Relaxed surfaces of LuVO4 (C2/m)

Miller indices refer to the conventional cell with roughly a = 10.5 Å, b = 9.6 Å, c = 7.2 Å, beta = 104.7°. A slab's termination, or an adsorbate's site, needn't be the most stable one. Unless it was free, the lattice is the bulk crystal's, which may come from another functional.

A (110) slab (8 Lu, 32 O and 8 V atoms), relaxed in r2SCAN:
48
Lattice="7.1154 0 0 -1.177 7.0326 0 0 0 27.7343" pbc="T T F"
O 1.505 1.039 7.858
O 5.668 1.362 8.096
O 0.422 3.778 8.102
O 5.547 5.649 8.052
O 3.184 3.191 8.23
O 2.794 6.213 8.241
Lu 0.663 6.012 8.374
Lu 5.3 3.443 8.473
V 1.65 2.563 8.587
V 4.325 6.803 8.656
O 1.431 2.35 10.254
O 4.566 6.807 10.333
O 0.71 6.111 10.443
O 5.11 3.63 10.536
V 1.076 6.016 12.089
V 4.915 3.19 12.152
O 6.15 1.975 12.441
Lu 1.261 2.356 12.38
O 3.427 2.489 12.41
Lu 4.734 6.795 12.433
O 2.619 6.533 12.464
O 0.869 4.434 12.606
O 1.089 0.091 12.915
O 4.962 4.681 13.076
O 0.976 2.352 14.658
O 4.849 6.941 14.82
O 5.069 2.598 15.128
Lu 1.204 0.237 15.302
O 3.32 0.5 15.271
O 2.511 4.544 15.325
O -0.212 5.057 15.293
Lu 4.677 4.676 15.355
V 4.862 1.017 15.645
V 1.024 3.842 15.583
O 0.829 3.403 17.198
O 5.228 0.922 17.291
O 1.373 0.225 17.401
O 4.507 4.682 17.48
V 1.613 0.229 19.079
V 4.288 4.469 19.147
Lu 0.639 3.589 19.262
Lu 5.275 1.021 19.361
O 3.144 0.82 19.493
O 2.755 3.841 19.504
O 5.517 3.254 19.632
O 0.27 5.671 19.638
O 0.391 1.383 19.682
O 4.433 5.994 19.876

A (010) slab (12 Lu, 48 O and 12 V atoms), relaxed in r2SCAN:
72
Lattice="7.1304 0 0 2.349 10.1798 0 0 0 31.5296" pbc="T T F"
O 5.058 0.087 7.588
O 4.421 10.093 7.588
Lu 0 0 8.212
V 3.565 0 8.466
O 3.428 1.393 9.45
O 6.051 8.787 9.45
O 7.185 1.533 9.563
O 2.295 8.647 9.563
O 5.406 3.174 10.927
O 4.073 7.006 10.927
V 6.915 2.408 10.995
Lu 3.291 2.77 11.042
Lu 6.188 7.41 11.042
V 2.564 7.772 10.995
O 1.156 3.506 11.159
O 8.324 6.674 11.159
O 6.97 1.427 12.357
O 3.323 4.603 12.377
O 6.156 5.577 12.377
O 2.51 8.753 12.357
O 3.096 1.297 12.492
O 6.384 8.883 12.492
Lu 1.175 5.09 12.759
V 4.74 5.09 13.293
V 3.565 0 13.45
Lu 0 0 13.919
O 5.175 3.781 14.247
O 4.305 6.399 14.247
O 4.986 0.49 14.33
O 4.494 9.69 14.33
O 1.112 3.646 14.368
O 8.367 6.534 14.368
O 7.228 1.451 15.765
O 2.917 2.103 15.765
Lu 5.027 2.259 15.765
V 1.362 2.763 15.765
V 8.117 7.417 15.765
Lu 4.452 7.92 15.765
O 6.562 8.077 15.765
O 2.252 8.729 15.765
O 4.986 0.49 17.2
O 1.112 3.646 17.161
O 8.367 6.534 17.161
O 4.494 9.69 17.2
O 5.175 3.781 17.282
O 4.305 6.399 17.282
Lu 0 0 17.611
V 3.565 0 18.079
V 4.74 5.09 18.236
Lu 1.175 5.09 18.77
O 3.096 1.297 19.038
O 6.384 8.883 19.038
O 6.97 1.427 19.173
O 3.323 4.603 19.153
O 6.156 5.577 19.153
O 2.51 8.753 19.173
O 1.156 3.506 20.371
O 8.324 6.674 20.371
V 6.915 2.408 20.535
Lu 3.291 2.77 20.487
Lu 6.188 7.41 20.487
V 2.564 7.772 20.535
O 5.406 3.174 20.602
O 4.073 7.006 20.602
O 7.185 1.533 21.967
O 2.295 8.647 21.967
O 3.428 1.393 22.08
O 6.051 8.787 22.08
V 3.565 0 23.063
Lu 0 0 23.317
O 5.058 0.087 23.942
O 4.421 10.093 23.942

A (110) slab (12 Lu, 48 O and 12 V atoms), relaxed in r2SCAN with the first 28 atoms held:
72
Lattice="7.1154 0 0 -1.177 7.0326 0 0 0 34.7425" pbc="T T F"
O 1.049 0.106 12.868
O 4.91 4.679 13.106
O 1.029 2.354 14.628
O 4.889 6.927 14.866
Lu 1.271 0.213 15.224
O 5.136 2.557 15.32
O -0.144 5.024 15.308
O 3.39 0.47 15.364
O 2.556 4.477 15.416
Lu 4.732 4.642 15.371
V 1.065 3.793 15.634
V 4.923 0.967 15.768
O 0.84 3.321 17.203
O 1.283 0.312 17.361
O 5.278 0.786 17.381
O 4.544 4.81 17.54
V 1.638 0.131 18.974
V 4.319 4.338 19.109
O 2.828 3.654 19.327
O 3.171 0.629 19.379
O 5.528 3.107 19.435
Lu 0.652 3.488 19.371
O 0.248 5.574 19.423
Lu 5.29 0.885 19.518
O 0.495 1.204 19.876
O 4.355 5.777 20.114
O 0.474 3.452 21.637
O 5.512 0.992 21.874
O 1.531 1.085 7.809
O 0.437 3.822 8.072
O 5.567 5.695 8.095
O 5.704 1.402 8.169
O 3.2 3.231 8.236
O 2.82 6.258 8.226
Lu 0.686 6.057 8.33
Lu 5.316 3.485 8.489
V 1.659 2.6 8.563
V 4.337 6.836 8.702
O 1.411 2.369 10.223
O 0.757 6.187 10.392
O 4.529 6.807 10.387
O 5.109 3.658 10.551
V 1.043 6.034 12.045
V 4.879 3.203 12.155
Lu 1.219 2.376 12.357
O 3.39 2.497 12.392
O 6.103 1.991 12.481
O 0.783 4.448 12.511
O 2.57 6.519 12.519
Lu 4.679 6.811 12.495
Lu 0.705 1.319 22.248
O 2.814 1.612 22.224
O 4.601 3.683 22.231
O -0.719 6.14 22.261
O 1.994 5.633 22.35
Lu 4.165 5.754 22.385
V 0.505 4.927 22.587
V 4.341 2.096 22.697
O 0.275 4.473 24.192
O 0.855 1.323 24.355
O 4.627 1.944 24.35
O 3.973 5.762 24.52
V 1.047 1.294 26.041
V 3.725 5.531 26.18
Lu 0.068 4.646 26.253
Lu 4.698 2.073 26.413
O 2.564 1.873 26.516
O 2.184 4.899 26.507
O -0.183 2.435 26.648
O -0.32 6.729 26.573
O 4.947 4.309 26.671
O 5.03 0.013 26.933
